Relaxed structures from a DFT study of randomly placed S atoms on N sites in Ta2N (P-3m1); 3.0 per 100 lattice sites, or 9% of the N sites

They can include metastable forms, forms that only their symmetry keeps from distorting, and reference structures, such as a clean host or a free molecule. Many lattices were held, and may come from another functional. Learned potentials proposed many of the starting structures, and made any amorphous part.

A periodic cell (60 N, 6 S and 132 Ta atoms), relaxed in PBEsol with the lattice free:
198
Lattice="6.1834 -5.3542 9.751 9.2906 10.7243 -0.0014 -7.7287 8.0306 9.7536" pbc="T T T"
Ta 0.067 1.804 1.097
Ta 7.886 9.749 1.131
Ta 4.658 4.461 1.227
Ta 6.196 7.116 1.157
Ta 7.912 11.705 3.156
Ta 5.957 8.821 3.441
Ta 9.533 8.87 3.377
Ta 4.674 0.915 3.645
Ta 1.685 0.962 3.603
Ta 0.134 3.647 3.603
Ta 3.128 3.586 3.631
Ta 6.193 3.57 3.631
Ta 7.731 6.142 3.559
Ta 4.615 6.213 3.613
Ta 1.547 6.251 3.619
Ta 3.005 8.884 3.633
S 7.745 8.198 4.807
S 6.318 10.813 4.808
S 4.791 13.341 4.846
N 3.128 0.008 4.895
S -1.665 2.559 4.923
N 1.587 2.698 4.895
N 4.659 2.693 4.881
N 7.737 2.688 4.876
N 0.011 5.376 4.899
N 3.088 5.355 4.88
N 6.177 5.352 4.859
N 9.272 5.354 4.854
N 1.499 8.007 4.887
N 4.57 8.001 4.87
N 10.871 8.043 4.868
N 3.028 10.678 4.87
S 9.115 10.667 4.917
Ta 4.676 -0.888 6.124
Ta 3.139 1.79 6.127
Ta 6.207 1.79 6.12
Ta 1.562 4.488 6.14
Ta 4.636 4.456 6.125
Ta 7.731 4.467 6.099
Ta -0.009 7.15 6.145
Ta 3.047 7.12 6.134
Ta 9.359 7.096 6.14
Ta 12.419 7.145 6.073
Ta 1.494 9.788 6.122
Ta 1.657 -0.947 6.176
Ta -1.538 4.589 6.206
Ta 6.064 7.071 6.158
Ta 4.493 9.744 6.159
Ta 2.972 12.428 6.17
Ta 4.655 15.301 6.197
Ta 0.17 1.88 6.302
Ta 7.575 9.764 6.583
Ta 6.085 12.448 6.607
Ta 10.693 6.343 8.395
Ta 14.071 6.335 8.391
Ta 3.109 -1.753 8.501
Ta 6.245 -1.733 8.481
Ta 4.657 0.924 8.503
Ta 7.756 0.92 8.494
Ta 3.084 3.58 8.536
Ta 6.174 3.594 8.511
Ta 9.254 3.582 8.472
Ta 1.531 6.249 8.538
Ta -4.599 6.251 8.519
Ta 4.605 6.262 8.533
Ta 7.676 6.3 8.503
Ta -3.055 8.941 8.504
Ta 0.002 8.925 8.522
Ta 3.066 8.923 8.538
Ta -1.52 11.593 8.488
Ta 1.551 11.579 8.516
Ta 0.041 14.227 8.48
Ta 3.139 14.26 8.512
Ta 1.553 0.909 8.562
Ta -0.003 3.586 8.591
Ta -1.538 6.264 8.555
Ta 6.134 8.946 8.646
Ta 9.267 8.984 8.614
Ta -3.083 3.589 8.66
Ta 4.621 11.597 8.659
Ta 7.722 11.633 8.717
S 12.367 5.349 9.642
N 4.698 -2.634 9.67
N 7.817 -2.636 9.698
N 3.131 0.022 9.745
N 6.232 0.034 9.725
N 9.305 0.007 9.729
N 10.807 2.642 9.689
N 7.729 2.69 9.73
N 6.167 5.372 9.746
N 9.217 5.38 9.7
N -4.578 8.063 9.736
N 10.826 8.072 9.721
N -3.059 10.721 9.742
N -1.531 13.354 9.718
N 1.567 13.35 9.735
N 0.032 16.002 9.673
N 3.141 16.059 9.722
N 1.559 2.682 9.797
N 4.641 2.681 9.754
N -3.085 5.4 9.809
N 0 5.376 9.798
N 3.073 5.351 9.768
N -1.54 8.048 9.772
N 1.525 8.025 9.77
N 4.574 8.013 9.803
N 7.687 8.046 9.805
N -0.006 10.692 9.754
N 3.039 10.684 9.805
N 9.3 10.751 9.831
N 4.63 13.412 9.838
N -1.532 2.719 9.864
N 6.15 10.716 9.878
Ta 4.692 -0.872 10.929
Ta -6.136 7.156 10.921
Ta 9.266 7.157 10.944
Ta 12.408 7.291 10.908
Ta 1.576 15.141 10.921
Ta 7.767 -0.88 10.965
Ta 3.115 1.778 11.014
Ta 6.201 1.793 10.98
Ta 9.279 1.775 10.957
Ta 10.688 4.396 10.957
Ta -1.54 4.495 11.048
Ta 1.553 4.463 11.021
Ta 4.631 4.453 10.984
Ta 7.703 4.468 10.966
Ta -0.003 7.144 11.022
Ta 3.058 7.12 11.011
Ta 6.154 7.131 11.014
Ta -3.082 7.164 11.021
Ta -4.603 9.834 10.982
Ta -1.542 9.817 11.005
Ta 1.517 9.801 11.016
Ta 4.6 9.804 11.045
Ta 7.723 9.827 11.036
Ta 10.841 9.858 10.968
Ta 0.003 12.475 10.975
Ta 3.084 12.494 11.025
Ta 4.643 15.208 11.03
Ta 0.016 1.803 11.053
Ta 6.185 12.521 11.054
Ta 3.166 -1.546 13.158
Ta 10.617 6.124 13.199
Ta 9.195 8.988 13.347
Ta 1.544 0.929 13.417
Ta 4.671 0.94 13.402
Ta 0.015 3.589 13.413
Ta 3.098 3.592 13.39
Ta 6.163 3.581 13.37
Ta -4.574 6.263 13.405
Ta -1.518 6.268 13.41
Ta 1.555 6.264 13.398
Ta 4.627 6.257 13.377
Ta 7.68 6.253 13.376
Ta 0.009 8.942 13.405
Ta 3.093 8.928 13.394
Ta 6.177 8.931 13.394
Ta 1.556 11.594 13.387
Ta 4.649 11.604 13.405
Ta 7.746 11.624 13.414
Ta 3.125 14.26 13.396
Ta 6.216 14.298 13.412
N -1.522 2.679 14.634
N 1.564 2.701 14.64
N 4.645 2.699 14.639
N 6.166 5.347 14.621
N -3.052 5.366 14.637
N 0.031 5.373 14.63
N 3.104 5.36 14.623
N -1.533 8.046 14.637
N 1.555 8.041 14.627
N 4.643 8.019 14.613
N 7.725 8.031 14.618
N 3.091 10.706 14.617
N 6.203 10.706 14.624
N 9.299 10.728 14.639
N 4.667 13.39 14.619
N 3.112 0.044 14.651
Ta 3.103 7.137 15.847
Ta 4.649 9.806 15.828
Ta 3.108 12.488 15.82
Ta 6.211 12.495 15.834
Ta 0.011 1.802 15.868
Ta 3.101 1.827 15.877
Ta -1.512 4.469 15.85
Ta 1.565 4.476 15.862
Ta 4.635 4.463 15.869
Ta 0.023 7.146 15.861
Ta 6.167 7.129 15.85
Ta 1.557 9.816 15.856
Ta 7.748 9.817 15.855
Ta 4.654 11.435 18.136
Ta 0.079 3.586 18.229
Ta 1.602 6.27 18.233
Ta 3.102 8.895 18.227
Ta 7.786 11.586 18.226
N -1.472 2.674 19.408

A periodic cell (60 N, 6 S and 132 Ta atoms), relaxed in PBEsol with the lattice free:
198
Lattice="10.862 8.0461 -0.014 -4.679 8.0619 9.698 7.762 -8.0671 9.6838" pbc="T T T"
Ta 7.773 4.471 1.227
Ta 9.31 7.141 1.232
Ta 2.989 1.661 1.318
Ta 4.693 4.608 1.328
Ta 3.1 -1.773 3.608
Ta 1.532 0.89 3.631
Ta 4.642 0.889 3.621
Ta 7.762 0.888 3.613
Ta -0.016 3.55 3.63
Ta 6.209 3.561 3.628
Ta 9.288 3.574 3.611
Ta 4.679 6.219 3.644
Ta 7.765 6.249 3.606
Ta 10.843 6.274 3.611
Ta 6.256 8.938 3.633
Ta 9.311 8.934 3.603
Ta 3.1 3.547 3.654
N 4.659 -2.662 4.823
N 3.088 0.008 4.844
N 6.205 -0.001 4.827
N 4.661 2.659 4.848
N 7.758 2.674 4.834
N 10.857 2.685 4.825
N -0.015 5.345 4.845
N 6.229 5.349 4.85
N 3.095 5.35 4.845
N 9.307 5.372 4.833
N 12.422 5.396 4.827
N 10.84 8.043 4.843
N 9.313 10.715 4.843
N 1.536 2.665 4.858
N 4.703 8.025 4.873
N 7.785 8.031 4.851
Ta 6.216 -3.576 6.028
Ta 7.768 -0.9 6.027
Ta 9.3 1.783 6.039
Ta 4.665 4.441 6.049
Ta 10.871 4.478 6.037
Ta 4.662 -0.869 6.055
Ta 0.002 1.781 6.09
Ta 3.103 1.784 6.079
Ta 6.209 1.78 6.057
Ta -1.569 4.458 6.074
Ta 1.541 4.459 6.07
Ta 7.774 4.464 6.056
Ta 13.977 4.619 6.144
Ta -0.131 7.085 6.123
Ta 6.26 7.12 6.079
Ta 9.316 7.143 6.083
Ta 12.405 7.176 6.061
Ta 7.788 9.828 6.077
Ta 12.302 1.733 6.153
Ta 3.225 7.066 6.166
Ta 4.785 9.766 6.175
Ta 7.717 -4.642 8.36
Ta 9.424 -1.751 8.362
Ta 12.448 -1.804 8.44
Ta 6.063 -1.745 8.358
Ta 7.74 0.754 8.363
Ta 13.974 0.886 8.449
Ta 3.051 3.591 8.445
Ta 9.426 3.649 8.355
Ta 6.061 3.658 8.37
Ta 10.864 6.286 8.443
Ta -0.033 8.786 8.435
Ta 7.739 11.621 8.447
Ta 6.172 14.301 8.447
Ta 3.062 -1.77 8.474
Ta 17.061 0.84 8.464
Ta 1.528 0.903 8.454
Ta 4.607 0.917 8.463
Ta 10.876 0.902 8.466
Ta -0.026 3.578 8.457
Ta 12.434 3.584 8.462
Ta 15.517 3.573 8.455
Ta -1.597 6.224 8.471
Ta 1.535 6.24 8.471
Ta 4.639 6.285 8.47
Ta 7.749 6.272 8.456
Ta 3.095 8.943 8.519
Ta 6.205 8.943 8.472
Ta 9.294 8.95 8.459
Ta 4.658 11.638 8.483
N 6.184 -5.404 9.698
N 9.295 -5.432 9.672
N 4.635 -2.678 9.693
S 7.741 -2.71 9.68
N 10.886 -2.731 9.658
N 13.984 -2.654 9.693
N 3.069 0.02 9.693
N 6.164 0.001 9.682
N 9.301 -0.017 9.662
N 12.444 -0.023 9.659
N 15.512 -0.013 9.689
N 1.529 2.695 9.678
N 4.596 2.71 9.676
S 7.739 2.694 9.66
N 10.882 2.697 9.664
N 13.994 2.684 9.667
N -0.023 5.36 9.689
N 3.097 5.377 9.684
N 6.192 5.393 9.686
N 9.32 5.373 9.672
N 12.398 5.383 9.681
N -1.612 7.999 9.705
N 1.54 8.02 9.711
N 7.76 8.047 9.683
N 4.66 8.055 9.704
N 10.859 8.05 9.676
S -0.046 10.743 9.713
N 3.117 10.74 9.718
N 6.199 10.736 9.687
N 9.293 10.735 9.668
N 4.629 13.433 9.698
N 7.714 13.402 9.68
N 6.181 16.069 9.695
Ta 10.875 -0.915 10.842
Ta 7.731 -6.306 10.908
Ta 4.614 -0.902 10.911
Ta 13.98 -0.879 10.93
Ta 9.431 1.743 10.946
Ta 3.055 1.803 10.909
Ta 12.449 1.784 10.855
Ta 15.501 1.757 10.916
Ta -1.57 4.466 10.902
Ta 1.539 4.479 10.905
Ta 4.64 4.488 10.913
Ta 10.862 4.479 10.902
Ta 13.94 4.468 10.889
Ta -3.151 7.117 10.939
Ta -0.019 7.137 10.923
Ta 3.104 7.146 10.92
Ta 6.201 7.183 10.918
Ta 9.318 7.172 10.895
Ta 12.4 7.165 10.917
Ta 4.673 9.848 10.927
Ta 7.754 9.838 10.895
Ta 10.847 9.843 10.883
Ta 6.182 12.521 10.914
Ta 6.077 -3.665 11.01
Ta 9.43 -3.687 10.973
Ta 7.737 -0.769 10.982
Ta 6.049 1.758 10.98
Ta 7.748 4.616 10.991
Ta 1.651 9.77 11.002
Ta 11.076 0.754 13.067
Ta 9.299 -1.945 13.237
Ta 12.522 3.624 13.225
Ta 0.097 3.663 13.208
Ta 9.179 3.654 13.243
Ta 9.304 8.824 13.205
Ta 7.622 11.718 13.214
Ta 6.186 -1.817 13.321
Ta 1.538 0.896 13.302
Ta 4.599 0.879 13.298
Ta 7.606 0.955 13.258
Ta 15.526 3.55 13.314
Ta 3.092 3.589 13.288
Ta 6.139 3.607 13.316
Ta 10.86 6.246 13.304
Ta 13.964 6.244 13.282
Ta 1.538 6.289 13.296
Ta 4.619 6.277 13.284
Ta 7.716 6.282 13.314
Ta 6.184 8.958 13.297
N 4.637 -2.7 14.54
N 3.082 -0.034 14.527
N 6.145 -0.021 14.526
S 9.356 0.044 14.533
S 10.831 2.596 14.536
N 1.55 2.685 14.52
N 4.609 2.681 14.516
N 7.687 2.72 14.527
N 13.975 2.653 14.54
N 3.079 5.375 14.506
N 6.166 5.398 14.52
N 9.285 5.397 14.53
N 12.42 5.354 14.522
N 10.863 8.041 14.523
N 4.648 8.052 14.519
N 7.744 8.075 14.531
S 9.298 10.748 14.528
Ta 3.098 1.777 15.748
Ta 6.137 1.777 15.733
Ta 4.621 4.489 15.727
Ta 7.716 4.516 15.735
Ta 12.418 7.139 15.749
Ta 4.618 -0.917 15.77
Ta 13.965 4.449 15.757
Ta 10.853 4.598 15.815
Ta 6.179 7.165 15.751
Ta 9.291 7.181 15.753
Ta 10.975 9.775 15.837
Ta 9.09 1.899 15.972
Ta 6.057 3.604 18.043
Ta 9.419 3.639 18.123
Ta 4.62 0.835 18.155
Ta 10.859 6.277 18.156

A periodic cell (60 N, 6 S and 132 Ta atoms), relaxed in PBEsol with the lattice free:
198
Lattice="-6.2049 5.3797 9.6783 -10.8699 -8.0637 -4.8483 3.1181 -10.7628 9.6885" pbc="T T T"
Ta -12.416 -7.181 -1.252
Ta -10.881 -9.856 -1.215
Ta -9.327 -7.164 -1.222
Ta -7.781 -4.504 -1.217
Ta -4.652 -4.499 -1.208
N -9.337 -10.759 0
N -10.886 -8.064 -0.006
N -7.771 -8.056 -0.006
N -12.413 -5.398 -0.023
N -9.339 -5.376 -0.007
N -6.215 -5.387 -0.005
N -4.639 -2.691 0.002
Ta -7.808 -11.629 1.22
Ta -9.33 -8.961 1.205
Ta -6.234 -8.943 1.231
Ta -10.874 -6.278 1.211
Ta -7.773 -6.268 1.204
Ta -4.677 -6.25 1.229
Ta -9.33 -3.604 1.208
Ta -6.206 -3.585 1.201
Ta -3.112 -3.604 1.226
Ta -1.542 -0.899 1.221
Ta -4.543 -0.965 1.32
Ta -9.3 -7.314 3.521
Ta -13.876 -4.401 3.511
Ta -10.954 -4.409 3.529
Ta -7.624 -4.415 3.521
Ta -7.766 -15.233 3.637
Ta -9.306 -12.557 3.596
Ta -6.238 -12.548 3.645
Ta -10.854 -9.892 3.606
Ta -7.746 -9.883 3.595
Ta -4.662 -9.839 3.635
Ta -12.409 -7.179 3.608
Ta -6.19 -7.171 3.598
Ta -3.094 -7.154 3.622
Ta -4.62 -4.479 3.607
Ta -1.557 -4.479 3.632
Ta -9.294 -1.817 3.638
Ta -6.172 -1.784 3.636
Ta -3.084 -1.799 3.618
Ta -4.632 0.887 3.635
N -6.216 -16.128 4.848
N -4.676 -13.452 4.843
N -10.845 -13.448 4.83
N -9.292 -10.782 4.826
N -6.225 -10.743 4.846
N -3.105 -10.74 4.837
N -10.856 -8.093 4.817
N -7.731 -8.083 4.819
N -4.655 -8.049 4.84
N -1.547 -8.043 4.838
N -12.432 -5.383 4.829
S -9.294 -5.38 4.833
N -6.166 -5.382 4.833
N -13.992 -2.671 4.834
N -7.732 -2.685 4.845
N -4.617 -2.702 4.837
N -6.184 -0.01 4.847
N -3.076 -0.014 4.843
N -7.783 -13.444 4.856
N -3.107 -5.37 4.857
N -0.014 -5.381 4.851
N -10.88 -2.683 4.855
N -1.547 -2.691 4.856
N -9.298 -0.007 4.851
Ta -10.853 -11.661 6.04
Ta -4.657 -11.647 6.04
Ta -12.408 -9.002 6.029
Ta -9.295 -8.981 6.034
Ta -3.102 -8.942 6.042
Ta -0.005 -8.937 6.045
Ta -12.437 -3.586 6.049
Ta -6.172 1.782 6.047
Ta -7.774 -17.009 6.064
Ta -9.312 -14.341 6.08
Ta -6.232 -14.343 6.066
Ta -7.763 -11.654 6.08
Ta -1.546 -11.522 6.126
Ta -6.194 -8.976 6.064
Ta -13.882 -6.363 6.148
Ta -10.963 -6.362 6.122
Ta -7.619 -6.35 6.126
Ta -4.622 -6.275 6.078
Ta -1.55 -6.269 6.08
Ta 1.532 -6.274 6.077
Ta -6.18 -3.583 6.056
Ta -3.091 -3.583 6.082
Ta -0.006 -3.59 6.074
Ta -9.312 -3.442 6.137
Ta -13.993 -0.883 6.057
Ta -10.872 -0.873 6.068
Ta -7.721 -0.896 6.068
Ta -4.636 -0.911 6.058
Ta -1.547 -0.902 6.084
Ta -3.092 1.778 6.052
Ta -15.543 -3.441 6.152
Ta -12.39 -12.686 8.348
Ta -4.751 -9.787 8.35
Ta -7.751 -15.255 8.44
Ta -3.088 -12.686 8.388
Ta -9.294 -12.57 8.444
Ta -6.193 -12.564 8.439
Ta -14.081 -9.775 8.355
Ta -10.744 -9.823 8.353
Ta -1.424 -9.785 8.374
Ta -9.283 -7.298 8.392
Ta -4.614 -4.476 8.448
Ta -1.531 -4.488 8.448
Ta -11.003 -4.399 8.388
Ta -7.617 -4.414 8.386
Ta -12.443 -1.768 8.435
Ta -4.638 0.747 8.36
Ta -6.329 3.666 8.35
Ta -10.841 -15.27 8.453
Ta -0.001 -12.544 8.482
Ta -7.74 -9.88 8.465
Ta 1.559 -9.84 8.487
Ta -15.548 -7.151 8.468
Ta -12.423 -7.169 8.482
Ta -6.191 -7.156 8.481
Ta -3.081 -7.165 8.453
Ta 0.025 -7.154 8.455
Ta -14.009 -4.467 8.464
Ta -9.314 -1.78 8.469
Ta -6.193 -1.799 8.453
Ta -3.077 -1.822 8.457
Ta -7.75 0.896 8.464
N -10.849 -13.457 9.666
N -7.734 -13.469 9.656
N -4.657 -13.454 9.68
S -12.415 -10.763 9.683
N -9.297 -10.778 9.671
N -6.191 -10.777 9.672
S -3.107 -10.751 9.703
N 0.004 -10.755 9.703
N 3.103 -10.751 9.691
N -14.002 -8.059 9.684
N -10.865 -8.082 9.687
N -7.738 -8.087 9.684
N -4.619 -8.062 9.679
N -1.534 -8.063 9.687
N 1.549 -8.057 9.699
N -12.459 -5.35 9.679
S -9.313 -5.358 9.679
N -6.168 -5.359 9.688
N -3.068 -5.368 9.667
N -10.895 -2.653 9.676
N -7.747 -2.672 9.687
N -4.645 -2.698 9.677
N -1.532 -2.708 9.668
N -9.311 0.009 9.683
N -6.206 -0.009 9.681
N -3.092 -0.022 9.673
N -7.758 2.689 9.681
S -4.667 2.687 9.676
Ta -9.29 -14.37 10.87
Ta -7.75 -11.684 10.882
Ta -9.313 -8.973 10.889
Ta -6.178 -8.982 10.878
Ta 0.007 -8.962 10.92
Ta -1.525 -6.26 10.895
Ta -4.617 -6.243 10.889
Ta -6.194 -3.573 10.915
Ta -3.088 -3.587 10.891
Ta -7.763 -0.887 10.909
Ta -4.653 -0.908 10.893
Ta -10.735 -11.737 10.996
Ta -4.77 -11.74 11.022
Ta -12.451 -8.837 10.999
Ta -3.092 -8.819 11.023
Ta -10.997 -6.304 10.978
Ta -7.638 -6.339 10.969
Ta -9.33 -3.431 10.988
Ta -6.326 1.72 11.011
Ta -7.726 -10.021 13.191
Ta -9.424 -7.106 13.232
Ta -6.05 -7.1 13.2
Ta -9.304 -12.55 13.313
Ta -12.421 -12.534 13.309
Ta -10.863 -9.865 13.312
Ta -4.621 -9.873 13.329
Ta -3.056 -7.188 13.327
Ta -7.751 -4.469 13.309
Ta -4.623 -4.459 13.292
Ta -6.225 -1.775 13.288
N -9.3 -10.771 14.52
S -7.728 -8.093 14.506
N -4.622 -8.078 14.533
N -1.515 -8.083 14.529
N -6.19 -5.359 14.506
N -3.091 -5.361 14.525
N -4.649 -2.669 14.512
Ta -4.655 -6.286 15.735
Ta -1.533 -6.282 15.727
Ta -9.432 -9.026 15.824
Ta -6.066 -9.033 15.857
Ta -3.221 -3.651 15.854
